Relaxed surfaces of C3WTa2 (P-6m2)

Miller indices refer to the conventional cell with roughly a = 3.1 Å, c = 16.2 Å. A slab's termination, or an adsorbate's site, needn't be the most stable one. Unless it was free, the lattice is the bulk crystal's, which may come from another functional.

A (10-10) slab (24 C, 16 Ta and 8 W atoms), relaxed in r2SCAN with the first 24 atoms held:
48
Lattice="3.0558 0 0 0 16.1749 0 0 0 26.3679" pbc="T T F"
W 1.528 1.393 10.979
C 1.528 5.293 10.979
C 1.528 8.087 10.979
C 1.528 10.882 10.979
W 1.528 14.782 10.979
Ta 0 4.066 11.861
Ta 0 12.109 11.861
C 1.528 0 12.743
C 1.528 2.683 12.743
Ta 1.528 6.643 12.743
Ta 1.528 9.532 12.743
C 1.528 13.492 12.743
W 0 1.393 13.625
C 0 5.293 13.625
C 0 8.087 13.625
C 0 10.882 13.625
W 0 14.782 13.625
Ta 1.528 4.066 14.507
Ta 1.528 12.109 14.507
C 0 0 15.389
C 0 2.683 15.389
Ta 0 6.643 15.389
Ta 0 9.532 15.389
C 0 13.492 15.389
Ta 1.528 6.585 7.604
Ta 1.528 9.59 7.604
C 0 5.216 8.186
C 0 10.959 8.186
C 0 8.087 8.303
Ta 1.528 4.082 9.255
Ta 1.528 12.093 9.255
C 0 2.707 10.051
Ta 0 6.655 10.075
Ta 0 9.52 10.075
C 0 13.468 10.051
C 0 0 10.43
C 1.528 8.087 15.86
W 1.528 1.382 16.217
W 1.528 14.793 16.217
C 1.528 5.246 16.384
C 1.528 10.929 16.384
Ta 0 3.91 17.1
Ta 0 12.265 17.1
C 1.528 0 17.881
C 1.528 2.711 18.117
C 1.528 13.464 18.117
W 0 1.376 18.633
W 0 14.799 18.633

A (10-11) slab (24 C, 16 Ta and 8 W atoms), relaxed in r2SCAN with the first 22 atoms held:
48
Lattice="3.0558 0 0 1.5279 16.39 0 0 0 26.4264" pbc="T T F"
W 3.056 0.235 11.141
Ta 1.528 5.559 11.118
Ta 3.056 11.095 11.13
Ta 1.528 8.41 11.585
C 3.056 4.084 11.771
C 3.056 6.842 12.222
C 1.528 12.318 12.224
Ta 1.528 2.731 12.443
C 3.056 9.6 12.673
C 1.528 14.966 12.657
C 3.056 1.224 13.091
W 3.056 13.448 13.303
Ta 3.056 5.131 13.73
Ta 1.528 10.668 13.742
W 3.056 16.198 13.753
Ta 3.056 7.983 14.197
C 1.528 3.657 14.383
C 1.528 6.415 14.834
C 3.056 11.89 14.836
Ta 3.056 2.304 15.055
C 1.528 9.172 15.285
C 3.056 14.538 15.269
C 3.056 10.342 7.598
Ta 1.528 11.475 8.507
Ta 3.056 5.869 8.63
C 1.528 4.419 9.022
Ta 3.056 8.907 9.016
C 1.528 7.268 9.369
C 3.056 12.733 9.555
Ta 3.056 3.143 9.883
C 1.528 10.051 10.045
C 1.528 1.673 10.437
C 3.056 15.342 10.392
W 1.528 13.86 10.721
C 1.528 0.808 15.731
W 1.528 13.027 15.859
W 1.528 15.767 16.314
Ta 1.528 4.662 16.427
Ta 3.056 10.316 16.401
Ta 1.528 7.475 16.738
C 3.056 3.184 17.138
C 3.056 6.111 17.115
C 1.528 11.417 17.505
Ta 1.528 1.74 17.605
C 1.528 14.132 17.725
W 3.056 12.644 18.228
C 3.056 0.375 18.399
W 3.056 15.372 18.694

A (10-12) slab (30 C, 20 Ta and 10 W atoms), relaxed in r2SCAN with the first 20 atoms held:
60
Lattice="3.0558 0 0 0 17.0189 0 0 0 27.4492" pbc="T T F"
C 0 5.492 11.611
C 0 16.826 11.607
W 1.528 15.325 12.045
C 0 8.148 12.48
C 1.528 10.902 12.454
Ta 0 3.57 12.839
C 1.528 2.013 13.257
C 1.528 13.452 13.288
Ta 0 0.572 13.714
Ta 0 6.316 13.737
Ta 1.528 9.039 13.7
W 0 11.854 13.693
C 1.528 4.669 14.126
C 1.528 16.002 14.123
W 0 14.502 14.56
C 1.528 7.325 14.996
C 0 10.079 14.969
Ta 1.528 2.747 15.354
C 0 1.19 15.773
C 0 12.629 15.803
C 0 9.618 7.535
Ta 0 5.072 7.891
C 1.528 3.576 8.043
Ta 1.528 10.621 8.495
Ta 0 2.172 8.702
C 1.528 14.857 8.663
Ta 0 8.015 8.77
C 1.528 6.344 8.858
W 0 13.512 8.885
C 1.528 0.622 9.078
W 0 16.15 9.596
C 1.528 9.015 9.935
C 0 11.693 9.891
Ta 1.528 4.415 10.28
C 0 2.829 10.669
C 0 14.211 10.868
Ta 0 9.939 11.143
Ta 1.528 1.379 11.196
W 1.528 12.63 11.226
Ta 1.528 7.144 11.256
W 1.528 11.039 16.141
Ta 1.528 16.806 16.228
Ta 1.528 5.519 16.284
Ta 0 8.189 16.256
C 0 3.879 16.642
C 0 15.189 16.668
W 1.528 13.671 17.034
C 1.528 9.231 17.462
C 0 6.527 17.624
Ta 0 1.879 17.952
C 1.528 11.819 18.233
C 1.528 0.31 18.431
W 0 10.17 18.572
Ta 0 4.612 18.705
Ta 0 15.833 18.657
C 1.528 3.203 18.854
Ta 1.528 7.589 18.89
C 1.528 14.351 19.212
W 0 12.924 19.333
C 0 8.707 19.841

A (20-21) slab (48 C, 32 Ta and 16 W atoms), relaxed in r2SCAN with the first 44 atoms held:
96
Lattice="3.0558 0 0 1.5279 32.4579 0 0 0 28.3038" pbc="T T F"
C 3.056 29.28 11.729
C 1.528 21.037 11.94
C 3.056 31.954 11.948
Ta 3.056 11.637 12.056
C 1.528 2.171 12.167
C 1.528 23.822 12.168
C 1.528 26.607 12.396
Ta 1.528 6.117 12.49
Ta 1.528 8.997 12.725
Ta 3.056 19.742 12.719
W 1.528 30.494 12.714
W 3.056 0.813 12.941
C 1.528 12.943 13.048
C 3.056 4.7 13.259
C 1.528 15.618 13.267
Ta 3.056 27.758 13.375
C 3.056 7.485 13.487
C 1.528 18.292 13.486
C 3.056 10.27 13.715
Ta 1.528 22.238 13.809
Ta 1.528 3.405 14.038
W 3.056 14.157 14.032
Ta 1.528 25.118 14.044
W 3.056 16.934 14.26
C 1.528 29.064 14.367
C 3.056 20.821 14.578
C 1.528 31.739 14.586
Ta 1.528 11.421 14.694
C 3.056 1.955 14.804
C 3.056 23.606 14.806
C 3.056 26.391 15.033
Ta 3.056 5.902 15.127
Ta 3.056 8.781 15.363
Ta 1.528 19.526 15.357
W 3.056 30.278 15.351
W 1.528 0.597 15.579
C 3.056 12.728 15.686
C 1.528 4.484 15.896
C 3.056 15.402 15.905
Ta 1.528 27.542 16.013
C 1.528 7.269 16.124
C 3.056 18.076 16.123
C 1.528 10.055 16.352
Ta 3.056 22.023 16.446
Ta 1.528 9.133 7.727
C 3.056 7.843 8.332
C 3.056 10.667 8.33
Ta 1.528 22.599 8.686
Ta 1.528 25.611 8.939
C 3.056 21.185 9.155
Ta 1.528 11.78 9.413
C 3.056 24.046 9.495
C 3.056 26.93 9.631
Ta 3.056 6.319 9.896
Ta 3.056 9.168 10.122
Ta 1.528 19.964 10.128
C 3.056 13.108 10.332
C 1.528 4.862 10.468
C 3.056 18.528 10.823
Ta 1.528 27.978 10.795
C 1.528 7.645 10.907
C 1.528 10.508 11.037
C 3.056 15.788 10.986
Ta 3.056 22.469 11.151
Ta 3.056 3.642 11.436
W 1.528 14.363 11.41
Ta 3.056 25.328 11.387
W 1.528 17.14 11.657
W 1.528 13.948 16.615
Ta 3.056 3.203 16.658
W 1.528 16.703 16.844
Ta 3.056 24.886 16.759
C 3.056 28.847 17.03
C 1.528 23.416 17.071
C 3.056 31.546 17.159
Ta 3.056 11.341 17.262
C 1.528 20.543 17.324
C 1.528 1.783 17.454
Ta 1.528 5.637 17.654
C 1.528 26.229 17.826
Ta 3.056 19.151 17.93
W 1.528 30.114 17.929
W 3.056 0.421 18.132
C 1.528 12.433 18.39
C 1.528 15.179 18.388
C 3.056 4.472 18.609
Ta 3.056 27.514 18.635
C 1.528 17.865 18.842
W 3.056 13.73 19.009
Ta 1.528 2.944 19.205
W 3.056 16.486 19.247
C 1.528 28.661 19.721
C 1.528 31.383 19.693
C 3.056 1.662 20.131
W 3.056 29.963 20.337
W 1.528 0.283 20.517

A (20-23) slab (48 C, 32 Ta and 16 W atoms), relaxed in r2SCAN with the first 42 atoms held:
96
Lattice="3.0558 0 0 1.5279 33.3098 0 0 0 26.7743" pbc="T T F"
Ta 3.056 10.498 11.169
C 3.056 3.458 11.258
C 3.056 25.857 11.305
Ta 1.528 7.786 11.412
W 1.528 16.011 11.614
C 1.528 31.207 11.71
Ta 1.528 2.057 11.823
C 3.056 6.172 11.924
Ta 3.056 21.319 12.008
W 3.056 29.644 12.235
C 3.056 0.503 12.35
C 1.528 11.631 12.356
C 1.528 19.798 12.543
Ta 1.528 26.838 12.454
C 3.056 8.886 12.59
Ta 3.056 24.125 12.697
W 3.056 32.35 12.899
C 1.528 14.237 12.995
Ta 3.056 18.396 13.108
C 1.528 22.512 13.209
Ta 3.056 4.349 13.293
W 3.056 12.674 13.52
C 1.528 16.843 13.635
C 3.056 27.971 13.641
Ta 1.528 9.867 13.739
C 1.528 2.827 13.828
C 1.528 25.226 13.875
Ta 3.056 7.155 13.982
W 3.056 15.38 14.184
C 3.056 30.576 14.28
Ta 3.056 1.426 14.393
C 1.528 5.542 14.494
Ta 1.528 20.688 14.578
W 1.528 29.013 14.805
C 3.056 11 14.926
C 3.056 33.182 14.92
Ta 3.056 26.207 15.024
C 3.056 19.167 15.113
C 1.528 8.256 15.161
Ta 1.528 23.494 15.267
W 1.528 31.719 15.469
C 3.056 13.606 15.565
C 3.056 10.023 7.588
Ta 3.056 5.472 8.244
C 1.528 4 8.526
Ta 1.528 11.08 8.583
Ta 3.056 8.482 8.888
C 1.528 26.33 8.854
C 1.528 6.816 9.11
Ta 3.056 2.666 9.306
C 3.056 31.642 9.515
Ta 1.528 21.819 9.556
C 3.056 12.253 9.728
C 1.528 1.141 9.768
C 3.056 20.346 9.825
Ta 3.056 27.4 9.756
W 1.528 30.304 9.843
C 1.528 9.541 10.004
Ta 1.528 24.809 10.187
C 3.056 23.147 10.431
W 1.528 32.996 10.371
Ta 1.528 19.009 10.587
Ta 1.528 5.001 10.683
C 3.056 14.789 10.766
W 1.528 13.287 10.979
C 3.056 17.498 11.027
C 1.528 28.571 11.041
Ta 1.528 17.8 15.669
C 3.056 21.895 15.776
Ta 1.528 3.671 15.946
W 1.528 12.055 16.035
C 3.056 16.233 16.227
C 1.528 27.306 16.199
Ta 3.056 9.308 16.363
C 3.056 2.145 16.536
Ta 1.528 6.45 16.477
C 3.056 24.623 16.519
C 3.056 5.061 16.746
W 1.528 14.754 16.698
C 1.528 29.954 16.808
Ta 1.528 0.672 16.882
Ta 3.056 20.025 17.233
W 3.056 28.315 17.257
C 1.528 10.322 17.549
C 1.528 32.557 17.57
Ta 1.528 25.753 17.713
C 1.528 18.493 17.821
Ta 3.056 22.806 17.772
W 3.056 31.144 17.815
C 1.528 13.014 17.979
C 1.528 21.415 18.03
Ta 3.056 17.013 18.165
W 3.056 11.489 18.366
C 3.056 26.929 18.607
C 1.528 15.587 18.849
W 3.056 14.176 19.04
